Relaxed surfaces of Cd2HgTeSe2 (Imm2)

Miller indices refer to the conventional cell with roughly a = 4.4 Å, b = 13.3 Å, c = 6.3 Å. A slab's termination, or an adsorbate's site, needn't be the most stable one. Unless it was free, the lattice is the bulk crystal's, which may come from another functional.

A (010) slab (4 Cd, 2 Hg, 4 Se and 2 Te atoms), relaxed in r2SCAN with the first 4 atoms held:
12
Lattice="4.4544 0 0 0 6.2652 0 0 0 25.4622" pbc="T T F"
Te 0 1.612 11.603
Hg 2.227 3.322 11.603
Cd 0 0.004 13.94
Se 2.227 4.796 13.859
Se 0 1.612 7.06
Cd 2.227 2.756 7.783
Cd 0 0.064 9.186
Se 2.227 4.844 9.366
Se 0 1.733 15.96
Cd 2.227 3.243 16.064
Hg 0 6.016 17.666
Te 2.227 4.647 18.517

A (100) slab (10 Cd, 5 Hg, 10 Se and 5 Te atoms), relaxed in r2SCAN:
30
Lattice="6.2652 0 0 0 13.3383 0 0 0 23.2887" pbc="T T F"
Te 1.595 6.669 6.823
Se 1.707 2.29 7.102
Se 1.707 11.049 7.102
Hg 0.652 0 7.672
Cd 0.327 4.375 7.778
Cd 0.327 8.963 7.778
Hg 3.035 6.669 9.199
Te 4.669 0 9.359
Cd 3.033 2.317 9.394
Cd 3.033 11.021 9.394
Se 4.633 4.458 9.471
Se 4.633 8.88 9.471
Hg 0.039 0 11.644
Se 1.561 2.262 11.644
Cd 6.166 4.364 11.644
Te 1.565 6.669 11.644
Cd 6.166 8.974 11.644
Se 1.561 11.076 11.644
Se 4.633 4.458 13.817
Se 4.633 8.88 13.817
Te 4.669 0 13.93
Cd 3.033 2.317 13.895
Cd 3.033 11.021 13.895
Hg 3.035 6.669 14.09
Cd 0.327 4.375 15.511
Cd 0.327 8.963 15.511
Hg 0.652 0 15.616
Se 1.707 2.29 16.186
Se 1.707 11.049 16.186
Te 1.595 6.669 16.466

A (010) slab (8 Cd, 4 Hg, 8 Se and 4 Te atoms), relaxed in r2SCAN:
24
Lattice="4.4544 0 0 0 12.5304 0 0 0 27.7183" pbc="T T F"
Te 0 1.533 6.968
Hg 2.227 2.801 7.809
Se 2.227 11.021 9.209
Cd 0 12.43 9.372
Se 2.227 4.89 9.491
Cd 0 6.099 10.137
Cd 2.227 9.719 11.41
Se 0 1.684 11.511
Cd 2.227 3.115 11.601
Se 0 8.153 11.659
Hg 0 0.333 13.859
Te 2.227 4.851 13.859
Hg 0 6.614 13.859
Te 2.227 11.14 13.859
Cd 2.227 3.115 16.117
Se 0 8.153 16.059
Se 0 1.684 16.207
Cd 2.227 9.719 16.309
Cd 0 6.099 17.582
Se 2.227 4.89 18.227
Cd 0 12.43 18.346
Se 2.227 11.021 18.51
Hg 2.227 2.801 19.909
Te 0 1.533 20.75

A (132) slab (10 Cd, 5 Hg, 10 Se and 5 Te atoms), relaxed in r2SCAN with the first 6 atoms held:
30
Lattice="7.6975 0 0 -0.0279 10.8912 0 0 0 23.4487" pbc="T T F"
Cd 5.012 7.258 11.63
Te 7.672 2.697 11.716
Cd 2.654 3.628 11.744
Se 5.038 9.927 11.737
Se 2.538 6.297 11.77
Hg 7.592 10.782 11.819
Te 2.483 6.27 6.98
Se 7.529 2.74 7.155
Se 4.965 10.028 7.21
Cd 7.234 0.26 7.834
Hg 2.147 3.662 7.883
Cd 4.823 7.52 7.851
Cd 6.344 3.648 9.338
Hg 1.353 7.012 9.418
Se 6.388 6.307 9.54
Te 1.268 9.86 9.533
Cd 3.912 10.866 9.482
Se 3.875 2.652 9.577
Se 3.881 2.654 13.898
Te 6.351 6.33 13.946
Se 1.312 9.883 13.939
Cd 1.338 7.203 14.033
Cd 3.812 10.866 13.959
Hg 6.465 3.518 14.192
Cd 2.218 3.804 15.538
Cd 7.439 0.196 15.596
Hg 4.583 7.542 15.732
Se 0.018 2.669 16.346
Se 2.371 6.288 16.279
Te 4.944 10.162 16.456

A (112) slab (10 Cd, 5 Hg, 10 Se and 5 Te atoms), relaxed in r2SCAN with the first 10 atoms held:
30
Lattice="7.6975 0 0 -2.5701 9.6088 0 0 0 26.2935" pbc="T T F"
Te 2.552 5.825 11.439
Hg 1.212 3.36 11.554
Cd 5.04 1.438 12.223
Se 6.355 3.762 12.313
Cd -1.177 8.885 13.105
Se 2.566 1.676 13.164
Te 3.841 9.267 13.955
Hg 2.501 6.802 14.071
Cd 6.329 4.88 14.739
Se -0.054 7.204 14.829
Se 1.431 6.604 7.072
Cd -0.148 4.811 7.736
Se 5.009 4.663 8.022
Cd 4.093 2.393 8.704
Te 1.265 2.424 8.787
Cd 1.279 7.479 9.432
Hg 0.065 0.106 9.629
Se 5.119 0.283 9.805
Cd 5.201 5.428 10.546
Se -1.154 7.771 10.674
Cd 2.721 2.57 15.662
Se 3.825 5.054 15.681
Te -0.085 2.861 16.292
Hg 6.082 0.277 16.796
Cd -0.131 8.396 17.258
Se 3.733 1.072 17.519
Cd 3.622 6.629 17.753
Hg 0.508 4.727 18.043
Se 5.17 8.58 18.343
Te 1.322 6.849 19.336
